Relaxed point defects in AgTaP4O13 (P212121)

Each is one defect in a periodic cell, named by the atoms that it adds and removes. Nearby atoms may have rearranged, and its site needn't be the most stable one. Unless it was free, the lattice is the bulk crystal's, which may come from another functional.

One interstitial N atom (Ag8NO104P32Ta8, charge +1, atomic moments summing to 1.6 μB), loosely relaxed in r2SCAN:
153
Lattice="7.0985 -8.304 0 -7.0985 -8.304 0 0 0 -17.4578" pbc="T T T"
Ag -1.534 -10.551 -17.267
O 3.544 -6.537 -17.308
Ag -1.513 -2.273 -17.076
N 0.443 -10.144 -16.615
O -2.902 -8.811 -16.292
O -1.368 -12.692 -16.194
O 4.005 -8.825 -16.231
P -2.947 -7.356 -16.152
P -0.583 -13.923 -16.14
O 3.028 -11.708 -16.138
P 4.102 -7.375 -16.08
O 2.744 -3.308 -16.09
O 5.614 -6.921 -15.956
P -0.467 -5.628 -16.035
O -1.022 -4.283 -15.936
O 0.652 -8.999 -15.788
O -1.521 -6.784 -15.76
O 0.407 -1.139 -15.843
O 0.487 -14.047 -15.068
O -3.925 -6.809 -15.121
O 0.672 -5.986 -15.091
O 3.372 -6.768 -14.886
P 3.037 -11.536 -14.687
P -4.203 -11.434 -14.65
P 0.726 -1.119 -14.412
P 0.865 -9.386 -14.276
O 1.992 -10.42 -14.173
O -2.822 -11.024 -14.103
O 4.325 -11.008 -14.05
O -5.108 -10.296 -14.013
O 2.624 -12.769 -13.874
O -6.02 -8.047 -13.815
O 2.526 -4.386 -13.806
O -0.37 -10.032 -13.72
Ta -5.234 -6.265 -13.718
O 1.265 -8.127 -13.572
Ta 1.969 -6.213 -13.594
O -0.36 -1.693 -13.483
Ta -1.849 -10.572 -12.488
O -2.489 -8.73 -12.509
O 4.547 -8.724 -12.359
Ta -1.851 -2.249 -12.396
O 0.706 -13.925 -12.319
O -1.229 -12.415 -12.343
O -3.998 -6.816 -12.345
O 0.657 -5.667 -12.308
O 3.161 -6.701 -12.169
O -1.59 -6.511 -12.183
O -1.213 -4.089 -12.219
O 5.591 -6.552 -12.145
P -2.767 -7.457 -11.674
P -0.633 -13.645 -11.621
P -0.669 -5.375 -11.578
P 4.388 -7.418 -11.549
O 3.626 -11.043 -11.359
O -3.356 -10.973 -11.297
O -0.64 -10.124 -10.998
O -0.797 -1.86 -10.766
O 1.468 -2.667 -10.302
O -0.555 -13.524 -10.162
O 1.449 -11.077 -10.175
O -6.079 -8.458 -10.237
O 1.177 -8.528 -10.181
O -2.817 -7.642 -10.227
P 2.948 -11.58 -10.104
P -4.149 -11.495 -10.089
O 4.396 -7.545 -10.097
O -0.565 -5.374 -10.114
P 0.5 -9.813 -10.032
P 0.458 -1.477 -9.989
O 2.997 -13.024 -9.89
O 2.983 -4.634 -9.885
Ag 1.373 -14.718 -9.068
O 3.61 -10.713 -8.952
Ag 1.448 -6.394 -9.039
O -3.601 -10.617 -8.89
O -0.148 -10.087 -8.612
O 0.076 -1.788 -8.481
Ag -2.211 -6.114 -8.404
Ag 5.105 -6.011 -8.313
O -0.559 -7.763 -7.579
P 4.067 -11.032 -7.459
O 6.55 -7.822 -7.452
P -3.078 -10.934 -7.413
P -0.631 -9.209 -7.378
O 0.621 -13.221 -7.297
O -2.406 -12.219 -7.259
O -4.24 -7.216 -7.313
O 3.021 -7.02 -7.297
O 0.745 -4.813 -7.266
O -2.398 -4.028 -7.27
P -0.576 -0.968 -7.283
O 5.027 -9.795 -7.194
O -2.13 -9.676 -7.171
O 2.821 -10.737 -6.638
O -4.279 -10.651 -6.531
O 0.163 -9.777 -6.21
O 0.139 -1.535 -6.068
P 0.646 -13.361 -5.843
P -4.322 -7.13 -5.85
P 2.815 -7.088 -5.845
P 0.697 -5.017 -5.823
O 1.741 -14.377 -5.293
O 2.43 -8.463 -5.279
O 1.669 -6.157 -5.28
O -0.626 -13.913 -5.171
O -3.019 -6.655 -5.182
O -0.633 -5.5 -5.207
O 0.988 -12.076 -5.054
Ta 1.709 -10.263 -5.062
O -4.723 -8.421 -5.116
O 4.024 -6.633 -5.01
O 1.091 -3.8 -4.953
Ta -5.385 -10.255 -4.924
O 3.145 -10.811 -3.894
O -1.033 -8.027 -3.863
O -3.954 -10.807 -3.755
Ta -1.75 -6.208 -3.814
Ta -1.733 -14.515 -3.714
O 5.977 -8.072 -3.705
O -1.586 -10.399 -3.472
O 0.721 -9.7 -3.478
O -2.398 -12.691 -3.414
O -2.499 -4.436 -3.433
O -1.589 -2.173 -3.422
O 0.687 -1.411 -3.364
P 4.258 -11.321 -2.967
P -0.646 -9.221 -2.956
P -2.765 -11.291 -2.907
P -0.698 -0.982 -2.842
O -0.226 -14.196 -2.437
O -3.046 -6.862 -2.443
O -0.331 -5.869 -2.433
O 4.125 -6.709 -2.229
O 2.106 -13.961 -1.555
O 2 -5.687 -1.557
O -3.002 -11.173 -1.459
O 3.947 -11.182 -1.532
O -0.769 -8.969 -1.52
P 0.597 -13.517 -1.356
O 6.273 -9.096 -1.397
O 0.504 -12.057 -1.297
O 2.276 -8.212 -1.324
P -4.086 -6.956 -1.347
P 2.962 -6.924 -1.282
P 0.495 -5.228 -1.331
O -4.866 -8.185 -1.236
O 0.411 -3.773 -1.215
Ag 2.106 -10.364 -0.471
Ag -5.344 -10.267 -0.359
O 0.199 -14.277 -0.022
O -3.278 -6.558 -0.027
O 0.081 -6.028 -0.017

One interstitial N atom (Ag8NO104P32Ta8, charge -2, atomic moments summing to 0.9 μB), loosely relaxed in r2SCAN:
153
Lattice="7.0985 -8.304 0 -7.0985 -8.304 0 0 0 -17.4578" pbc="T T T"
O -3.196 -6.513 -17.265
Ag -1.746 -10.762 -17.204
Ag -1.586 -2.625 -17.151
O 4.265 -9.072 -16.262
O -2.981 -8.92 -16.318
O -4.099 -11.716 -16.176
P 4.258 -7.615 -16.163
P -0.472 -14.066 -16.084
O 2.854 -11.752 -16.082
P -2.891 -7.478 -16.095
P -0.549 -5.778 -16.076
O 0.461 -9.664 -15.922
O -1.143 -12.793 -15.768
O -1.243 -4.514 -15.828
O 0.481 -1.124 -15.822
O -1.401 -7.057 -15.686
O 5.647 -7.029 -15.749
O 0.751 -5.973 -15.313
O 0.648 -14.426 -15.06
O 3.284 -7.074 -15.103
O -3.752 -6.973 -14.927
P -4.12 -11.651 -14.727
P 2.918 -11.627 -14.631
P 0.743 -9.604 -14.487
P 0.798 -1.278 -14.394
O 1.848 -2.408 -14.091
O -2.864 -11.068 -14.033
O 4.257 -11.142 -14.028
O 1.934 -10.538 -14.01
O 2.719 -4.667 -13.961
O 1.129 -8.237 -13.889
O 2.579 -12.901 -13.826
Ta 1.96 -6.454 -13.823
O -5.783 -8.335 -13.665
Ta -5.163 -6.439 -13.667
O -0.397 -10.105 -13.573
O -0.402 -1.784 -13.566
Ta -1.852 -10.667 -12.461
O 0.675 -5.771 -12.52
O -2.533 -8.836 -12.36
Ta -1.847 -2.378 -12.45
O 0.664 -14.135 -12.309
O -1.195 -12.506 -12.276
O 4.572 -8.858 -12.342
O 3.079 -6.934 -12.311
O -1.192 -4.209 -12.266
O -3.972 -6.855 -12.166
O -1.54 -6.644 -12.179
O 5.49 -6.624 -12.16
P -0.574 -5.496 -11.679
P -0.653 -13.788 -11.609
P -2.727 -7.525 -11.567
P 4.304 -7.531 -11.595
O 3.665 -11.179 -11.337
O -3.436 -11.143 -11.335
O -0.756 -10.258 -10.829
O -0.73 -1.976 -10.835
O 1.125 -8.606 -10.29
O 1.438 -11.143 -10.229
O -5.984 -8.616 -10.219
O -0.371 -5.473 -10.223
O 1.464 -2.844 -10.183
O -0.568 -13.731 -10.142
P -4.116 -11.599 -10.055
P 2.941 -11.626 -10.078
O -2.684 -7.645 -10.111
O 4.249 -7.605 -10.139
P 0.477 -9.888 -10.024
P 0.481 -1.609 -9.994
O 2.993 -13.051 -9.754
O 3.075 -4.72 -9.747
Ag 1.394 -14.797 -8.959
O 3.551 -10.674 -8.967
O -3.5 -10.629 -8.961
Ag 1.549 -6.54 -8.992
O 0.026 -10.098 -8.513
O -0.024 -1.853 -8.505
Ag -2.072 -5.95 -8.404
Ag 5.02 -5.924 -8.255
O -0.517 -7.707 -7.762
O 6.551 -7.777 -7.728
P 4.008 -10.911 -7.455
P -3.101 -10.805 -7.422
P -0.576 -9.123 -7.401
P -0.636 -0.891 -7.391
O 0.53 -13.223 -7.262
O 4.95 -9.647 -7.259
O 0.924 -4.841 -7.296
O -2.081 -9.594 -7.244
O 3.101 -7.06 -7.205
O -4.044 -6.928 -7.213
O -2.409 -3.88 -7.232
O -2.52 -12.108 -7.116
O 2.765 -10.597 -6.654
O -4.343 -10.352 -6.68
O 0.154 -9.531 -6.142
O 0.047 -1.355 -6.123
P 0.582 -13.259 -5.793
P -4.257 -6.88 -5.753
P 0.874 -4.956 -5.836
P 3.01 -7.029 -5.725
O 1.884 -14.04 -5.266
O -4.872 -8.172 -5.174
O 1.959 -5.941 -5.215
O -0.439 -5.506 -5.245
O -0.595 -13.898 -5.088
O 0.83 -11.874 -5.14
O 2.454 -8.362 -5.144
O 1.154 -3.63 -5.079
Ta 1.692 -10.15 -5.002
Ta -5.43 -10.044 -5.003
O 4.29 -6.697 -5.012
O -2.981 -6.579 -4.948
O 3.107 -10.925 -3.948
O -3.92 -10.474 -3.944
O -2.594 -12.508 -3.79
O -0.928 -7.958 -3.782
Ta -1.542 -6.099 -3.723
O -1.539 -10.33 -3.543
O 5.339 -10.126 -3.509
O -2.192 -4.236 -3.467
Ta -1.712 -14.268 -3.443
O 0.761 -9.668 -3.382
O 0.619 -1.361 -3.426
O 6.114 -7.805 -3.34
P -2.819 -11.159 -3.091
P 4.292 -11.217 -3.007
P -0.633 -9.193 -2.89
P -0.703 -0.883 -2.785
O 0.187 -13.813 -2.7
O 0.048 -5.744 -2.556
O 3.692 -6.829 -2.54
O -2.549 -6.547 -2.166
O -3.104 -11.107 -1.661
O -1.787 -13.57 -1.567
O 3.98 -11.03 -1.583
O 2.587 -13.451 -1.452
O -0.81 -9.024 -1.454
O -4.58 -7.744 -1.536
P -0.249 -13.333 -1.285
P 2.903 -7.006 -1.268
P -3.859 -6.446 -1.315
O -0.753 -0.98 -1.317
P 0.554 -5.187 -1.228
O 2.09 -8.213 -1.127
O 2.054 -5.655 -1.086
O 0.009 -11.88 -0.998
O 0.377 -3.759 -0.995
Ag 1.852 -10.549 -0.527
N 0.136 -14.334 -0.07
Ag -6.139 -8.16 -0.122
O -0.207 -6.079 -0.13
O 3.911 -6.843 -0.031

One interstitial N atom (Ag8NO104P32Ta8, atomic moments summing to 0.8 μB), loosely relaxed in r2SCAN:
153
Lattice="7.0985 -8.304 0 -7.0985 -8.304 0 0 0 -17.4578" pbc="T T T"
O 0.186 -14.19 -17.325
O 3.265 -6.566 -17.272
Ag -1.307 -10.596 -17.213
Ag -1.661 -2.329 -17.045
O -1.599 -12.693 -16.283
O -2.812 -8.955 -16.32
O 3.883 -8.844 -16.271
P -2.681 -7.504 -16.303
P -0.78 -13.889 -16.086
O 2.887 -11.668 -16.08
P 3.965 -7.393 -16.105
O 5.47 -6.935 -16.126
P -0.405 -5.66 -16.12
O -1.23 -4.459 -16.071
O 0.583 -9.444 -15.956
O 2.67 -3.483 -15.996
O -1.268 -7.005 -15.875
O 0.399 -1.395 -15.906
O -4.852 -6.378 -15.805
N -3.741 -6.81 -15.192
O 0.72 -5.826 -15.133
O 3.347 -6.797 -14.853
O 0.04 -13.976 -14.82
P -4.242 -11.576 -14.565
P 2.924 -11.536 -14.624
P 0.782 -9.473 -14.501
P 0.71 -1.246 -14.479
O -2.857 -11.119 -14.063
O 4.264 -11.094 -14.005
O -5.146 -10.395 -13.976
O 1.954 -10.423 -14.026
O -6.044 -8.123 -14.017
O 2.498 -12.806 -13.851
O 1.143 -8.135 -13.832
Ta -5.365 -6.3 -13.808
O -0.42 -10.024 -13.71
O 2.513 -4.485 -13.659
Ta 1.883 -6.332 -13.579
O -0.4 -1.734 -13.526
Ta -1.835 -10.562 -12.512
O -2.575 -8.762 -12.527
O 4.597 -8.746 -12.354
O -4.179 -6.907 -12.369
Ta -1.859 -2.289 -12.4
O 0.621 -14.098 -12.288
O -1.141 -12.371 -12.289
O 0.53 -5.825 -12.325
O -1.782 -6.496 -12.204
O -1.221 -4.124 -12.217
O 3.006 -6.895 -12.124
O 5.383 -6.45 -12.148
P -2.935 -7.493 -11.708
P -0.682 -13.676 -11.609
P -0.771 -5.454 -11.589
P 4.319 -7.463 -11.535
O -3.356 -11.023 -11.301
O 3.64 -11.033 -11.304
O -0.691 -10.053 -10.951
O -0.765 -1.925 -10.773
O -6.056 -8.511 -10.261
O -2.962 -7.671 -10.257
O 1.414 -11.072 -10.215
O 1.492 -2.726 -10.242
O -0.597 -13.607 -10.143
P 2.916 -11.555 -10.071
P -4.108 -11.531 -10.081
O 1.184 -8.527 -10.122
O 4.37 -7.613 -10.085
O -0.647 -5.471 -10.126
P 0.476 -9.8 -10.015
P 0.48 -1.524 -9.995
O 2.974 -12.995 -9.83
O 3.023 -4.668 -9.839
Ag 1.358 -14.731 -9.101
Ag 1.504 -6.445 -9.018
O 3.511 -10.66 -8.901
O -3.519 -10.644 -8.899
O -0.115 -10.106 -8.566
O 0.08 -1.789 -8.475
Ag -2.283 -6.119 -8.448
Ag 5.037 -5.96 -8.335
O -0.574 -7.755 -7.622
O 6.559 -7.764 -7.576
P 4.055 -10.958 -7.434
P -3.086 -10.91 -7.392
P -0.613 -9.194 -7.363
O 0.66 -13.169 -7.258
O -4.267 -7.217 -7.327
O 0.895 -4.865 -7.296
O -2.412 -3.959 -7.268
P -0.571 -0.898 -7.331
O 5.034 -9.726 -7.225
O 3.159 -7.024 -7.159
O -2.474 -12.21 -7.146
O -2.106 -9.681 -7.137
O -4.321 -10.541 -6.584
O 2.865 -10.624 -6.546
O 0.189 -9.697 -6.17
O 0.132 -1.383 -6.069
P -4.266 -7.088 -5.864
P 0.737 -13.297 -5.807
P 0.815 -4.991 -5.845
P 2.947 -7.029 -5.707
O 1.928 -14.228 -5.293
O -2.895 -6.705 -5.283
O -0.473 -5.608 -5.263
O 1.923 -5.935 -5.195
O -0.474 -13.934 -5.091
O -4.73 -8.332 -5.082
O 2.393 -8.347 -5.136
O 1.016 -11.998 -5.021
Ta 1.72 -10.173 -4.985
O 1.009 -3.694 -5.036
Ta -5.396 -10.177 -4.95
O 4.173 -6.693 -4.845
O -3.942 -10.82 -3.857
Ta -1.699 -6.128 -3.887
O 3.132 -10.736 -3.798
O -0.997 -7.944 -3.749
O -2.394 -4.309 -3.714
Ta -1.577 -14.43 -3.588
O -2.296 -12.611 -3.454
O 6.15 -7.964 -3.5
O -1.639 -10.274 -3.44
O 0.69 -9.686 -3.415
O -1.608 -2.018 -3.423
O 0.729 -1.43 -3.333
P 4.321 -11.3 -3.001
P -2.781 -11.246 -2.938
P -0.652 -9.167 -2.874
P -0.621 -0.967 -2.743
O -3.123 -6.642 -2.572
O -0.369 -5.709 -2.45
O -0.09 -14.004 -2.319
O 4.3 -6.517 -2.051
O 2.021 -5.666 -1.733
O 4.1 -11.402 -1.554
O 2.432 -8.183 -1.618
O -3.068 -11.16 -1.501
O -0.751 -8.951 -1.43
P -4.024 -6.885 -1.38
P 2.999 -6.865 -1.352
P 0.559 -5.146 -1.385
O 2.188 -13.878 -1.277
O -4.792 -8.123 -1.308
O -0.723 -0.883 -1.289
O 0.532 -3.699 -1.204
P 0.678 -13.403 -1.144
O 0.611 -11.945 -1.029
Ag 2.14 -10.166 -0.382
Ag -5.128 -10.259 -0.306
O -2.98 -6.706 -0.164
O 0.223 -5.994 -0.081

One interstitial N atom (Ag8NO104P32Ta8, charge +2, atomic moments summing to 0.7 μB), loosely relaxed in r2SCAN:
153
Lattice="7.0985 -8.304 0 -7.0985 -8.304 0 0 0 -17.4578" pbc="T T T"
Ag -1.412 -10.567 -17.347
O 3.546 -6.524 -17.322
Ag -1.432 -2.267 -17.086
N 0.499 -10.094 -16.693
O -2.829 -8.848 -16.343
O -1.3 -12.624 -16.219
O 3.017 -11.688 -16.155
O 4.041 -8.8 -16.241
P -2.932 -7.398 -16.168
P -0.559 -13.884 -16.15
P 4.109 -7.348 -16.086
O 2.759 -3.311 -16.077
P -0.479 -5.633 -16.032
O 5.604 -6.848 -15.948
O -1.045 -4.293 -15.945
O 0.652 -9.045 -15.821
O -1.527 -6.793 -15.751
O 0.417 -1.139 -15.84
O 0.51 -14.026 -15.084
O -3.933 -6.901 -15.132
O 0.663 -5.979 -15.088
O 3.357 -6.758 -14.898
P 3.053 -11.55 -14.696
P -4.202 -11.435 -14.636
P 0.723 -1.128 -14.407
P 0.854 -9.42 -14.262
O 1.981 -10.451 -14.181
O -2.819 -11.046 -14.079
O 4.33 -11.012 -14.061
O -5.096 -10.281 -14.011
O 2.658 -12.805 -13.917
O -6.052 -8.051 -13.805
O 2.509 -4.384 -13.792
O -0.392 -10.056 -13.741
Ta -5.225 -6.297 -13.731
O 1.252 -8.14 -13.612
Ta 1.964 -6.207 -13.598
O -0.357 -1.721 -13.486
Ta -1.865 -10.583 -12.456
O -2.496 -8.744 -12.492
O 4.549 -8.734 -12.362
O -4.002 -6.828 -12.35
Ta -1.847 -2.259 -12.39
O 0.714 -13.93 -12.339
O -1.211 -12.413 -12.293
O 0.652 -5.691 -12.301
O 3.157 -6.715 -12.185
O 5.592 -6.554 -12.164
O -1.597 -6.519 -12.173
O -1.209 -4.098 -12.19
P -2.776 -7.464 -11.666
P -0.615 -13.669 -11.618
P 4.389 -7.421 -11.563
P -0.668 -5.394 -11.566
O 3.627 -11.063 -11.362
O -3.356 -10.995 -11.272
O -0.624 -10.093 -11.009
O -0.798 -1.841 -10.77
O 1.462 -2.653 -10.307
O -0.518 -13.598 -10.153
O 1.452 -11.059 -10.181
O 1.186 -8.508 -10.163
O -6.081 -8.442 -10.221
O -2.833 -7.639 -10.217
P 2.944 -11.583 -10.101
P -4.17 -11.501 -10.067
O 4.4 -7.538 -10.109
O -0.555 -5.408 -10.1
P 0.509 -9.794 -10.029
P 0.454 -1.463 -9.984
O 2.971 -13.027 -9.875
O 2.945 -4.64 -9.855
Ag 1.331 -14.731 -9.018
O 3.618 -10.715 -8.958
Ag 1.382 -6.398 -8.983
O -3.624 -10.621 -8.87
O -0.153 -10.078 -8.619
O 0.07 -1.786 -8.481
Ag -2.245 -6.1 -8.427
Ag 5.046 -6.005 -8.347
O -0.582 -7.752 -7.596
P 4.069 -11.04 -7.465
O 6.53 -7.819 -7.457
P -3.073 -10.943 -7.406
P -0.641 -9.199 -7.388
O 0.609 -13.226 -7.295
O -2.39 -12.225 -7.273
O -4.242 -7.172 -7.321
O 3.008 -6.986 -7.307
O 0.737 -4.81 -7.253
O -2.399 -4.038 -7.277
P -0.582 -0.966 -7.282
O 5.027 -9.807 -7.184
O -2.132 -9.681 -7.168
O 2.821 -10.747 -6.644
O -4.26 -10.677 -6.501
O 0.162 -9.754 -6.218
O 0.146 -1.525 -6.068
P -4.329 -7.112 -5.852
P 2.811 -7.076 -5.851
P 0.636 -13.353 -5.839
P 0.694 -5.011 -5.808
O 1.724 -14.375 -5.285
O 2.438 -8.458 -5.302
O 1.666 -6.156 -5.272
O -0.64 -13.891 -5.161
O -3.03 -6.637 -5.178
O -0.636 -5.49 -5.188
O 0.982 -12.062 -5.062
Ta 1.704 -10.254 -5.084
O -4.722 -8.417 -5.142
O 4.024 -6.627 -5.021
Ta -5.384 -10.249 -4.919
O 1.09 -3.792 -4.942
O 3.13 -10.8 -3.896
O -1.048 -8.021 -3.858
Ta -1.761 -6.194 -3.807
Ta -1.744 -14.504 -3.712
O -3.969 -10.783 -3.711
O 5.988 -8.05 -3.7
O -1.582 -10.414 -3.479
O 0.723 -9.686 -3.49
O -2.437 -12.693 -3.39
O -2.511 -4.419 -3.412
O -1.602 -2.153 -3.424
O 0.682 -1.4 -3.367
P 4.246 -11.299 -2.971
P -0.65 -9.225 -2.975
P -2.77 -11.282 -2.896
P -0.699 -0.969 -2.842
O -0.237 -14.137 -2.442
O -3.051 -6.873 -2.444
O -0.355 -5.861 -2.424
O 4.104 -6.751 -2.245
O 2.112 -13.966 -1.567
O 1.979 -5.732 -1.575
O 3.938 -11.145 -1.531
O -0.772 -8.986 -1.529
P 0.615 -13.501 -1.361
O -2.955 -11.15 -1.435
O 6.269 -9.089 -1.395
P -4.091 -6.967 -1.35
O 0.56 -12.035 -1.27
O 2.275 -8.243 -1.277
P 2.956 -6.946 -1.281
P 0.489 -5.238 -1.326
O -4.875 -8.187 -1.237
O 0.436 -3.782 -1.202
Ag 2.172 -10.371 -0.415
Ag -5.316 -10.277 -0.355
O 0.2 -14.265 -0.033
O -3.278 -6.579 -0.029
O 0.072 -6.037 -0.011
